Relaxed structures: I4/mmm K2HgO2(001) on P63/mmc WS2(0001)

3 cells of K2HgO2(001) on 5 of WS2(0001), with [1-10] along [1-100]; the film is strained by +0.6% and −3.2% in the plane and +0.8% along its normal. The learned potential PET-MAD placed the film on the substrate, for up to three pairs of terminations. DFT then relaxed up to 6 Å on each side of the interface, with the rest of the substrate held and the rest of the film rigid, and the same atoms of each slab alone.

The interface (9 Hg, 18 K, 18 O, 40 S and 20 W atoms), relaxed in r2SCAN+rVV10:
105
Lattice="0 5.4861 0 -7.9185 -2.7431 0 0 0 57.6" pbc="T T F"
S -6.334 -1.83 6.979
S -7.917 0.913 6.979
S -4.75 0.913 6.979
S -1.582 0.913 6.979
S -3.166 3.656 6.979
W -4.752 -0.916 8.541
W -6.335 1.827 8.541
W -3.168 1.827 8.541
W -0.001 1.827 8.541
W -1.584 4.57 8.541
S -6.335 -1.829 10.103
S -4.751 0.914 10.103
S -1.584 0.914 10.103
S -3.167 3.657 10.103
S 0 3.657 10.103
S -4.751 -0.914 13.156
S -6.335 1.829 13.156
S -3.167 1.829 13.156
S 0 1.829 13.156
S -1.584 4.572 13.156
W -6.335 -1.829 14.718
W -4.751 0.914 14.718
W -1.584 0.914 14.718
W -3.167 3.657 14.718
W 0 3.657 14.718
S -4.751 -0.914 16.28
S -6.335 1.829 16.28
S -3.167 1.829 16.28
S 0 1.829 16.28
S -1.584 4.572 16.28
S -6.335 -1.829 19.366
S -4.751 0.914 19.366
S -1.584 0.914 19.366
S -3.167 3.657 19.366
S 0 3.657 19.366
W -4.751 -0.914 20.928
W -6.335 1.829 20.928
W -3.167 1.829 20.928
W 0 1.829 20.928
W -1.584 4.572 20.928
S -6.335 -1.829 22.489
S -4.751 0.914 22.489
S -1.584 0.914 22.489
S -3.167 3.657 22.489
S 0 3.657 22.489
S -7.918 -0.918 25.605
S -4.752 -0.919 25.607
S -6.334 1.824 25.607
S -3.169 1.825 25.605
S -1.584 4.568 25.604
W -6.336 -1.833 27.17
W -4.75 0.909 27.17
W -1.584 0.912 27.167
W -3.167 3.654 27.169
W 0 3.654 27.169
S -4.751 -0.925 28.732
S -6.335 1.819 28.732
S -3.164 1.826 28.733
S -0.004 1.827 28.732
S -1.583 4.575 28.729
K -6.959 -2.282 31.745
K -4.323 0.469 31.742
K -1.683 3.173 31.748
O -1.682 0.442 32.183
O -6.961 0.458 32.184
O -4.321 3.205 32.184
Hg -6.963 0.447 34.147
Hg -1.684 0.438 34.145
Hg -4.323 3.192 34.147
O -6.965 0.437 36.116
O -1.686 0.435 36.115
O -4.326 3.18 36.117
K -6.965 -2.305 36.531
K -4.325 0.438 36.531
K -1.686 3.181 36.531
K -6.965 0.438 38.778
K -1.686 0.438 38.778
K -4.326 3.181 38.778
O -6.965 -2.307 39.192
O -4.325 0.436 39.192
O -1.686 3.179 39.192
Hg -6.966 -2.307 41.179
Hg -4.327 0.436 41.179
Hg -1.687 3.179 41.179
O -6.965 -2.306 43.166
O -4.326 0.437 43.166
O -1.686 3.18 43.166
K -6.965 0.438 43.579
K -1.686 0.438 43.579
K -4.325 3.181 43.579
K -6.965 -2.305 45.826
K -4.326 0.438 45.826
K -1.686 3.181 45.826
O -6.969 0.434 46.233
O -1.69 0.434 46.233
O -4.329 3.178 46.233
Hg -6.963 0.438 48.205
Hg -1.683 0.438 48.205
Hg -4.323 3.181 48.205
O -6.958 0.44 50.179
O -1.679 0.439 50.179
O -4.318 3.182 50.179
K -6.959 -2.302 50.63
K -4.319 0.441 50.63
K -1.68 3.184 50.63

The strained slab of I4/mmm K2HgO2(001) alone (9 Hg, 18 K and 18 O atoms), relaxed in r2SCAN+rVV10:
45
Lattice="0 5.4861 0 -7.9185 -2.7431 0 0 0 32" pbc="T T F"
K -6.961 -2.304 6.573
K -4.322 0.438 6.573
K -1.682 3.182 6.573
O -6.961 0.438 6.995
O -1.682 0.438 6.995
O -4.322 3.181 6.995
Hg -6.963 0.436 8.966
Hg -1.685 0.436 8.966
Hg -4.324 3.18 8.966
O -6.966 0.435 10.934
O -1.687 0.435 10.934
O -4.326 3.178 10.934
K -6.965 -2.308 11.352
K -4.326 0.435 11.352
K -1.686 3.178 11.352
K -6.966 0.435 13.599
K -1.687 0.435 13.599
K -4.326 3.178 13.599
O -6.965 -2.309 14.014
O -4.326 0.434 14.014
O -1.686 3.177 14.014
Hg -6.966 -2.309 16.001
Hg -4.327 0.434 16.001
Hg -1.687 3.177 16.001
O -6.966 -2.308 17.988
O -4.326 0.435 17.988
O -1.687 3.178 17.988
K -6.965 0.435 18.401
K -1.686 0.435 18.401
K -4.326 3.178 18.401
K -6.966 -2.308 20.647
K -4.326 0.435 20.647
K -1.687 3.178 20.647
O -6.969 0.432 21.055
O -1.69 0.432 21.055
O -4.33 3.175 21.055
Hg -6.963 0.435 23.026
Hg -1.684 0.435 23.026
Hg -4.323 3.179 23.026
O -6.958 0.437 25.001
O -1.679 0.437 25.001
O -4.319 3.18 25.001
K -6.959 -2.304 25.451
K -4.319 0.438 25.451
K -1.68 3.182 25.451
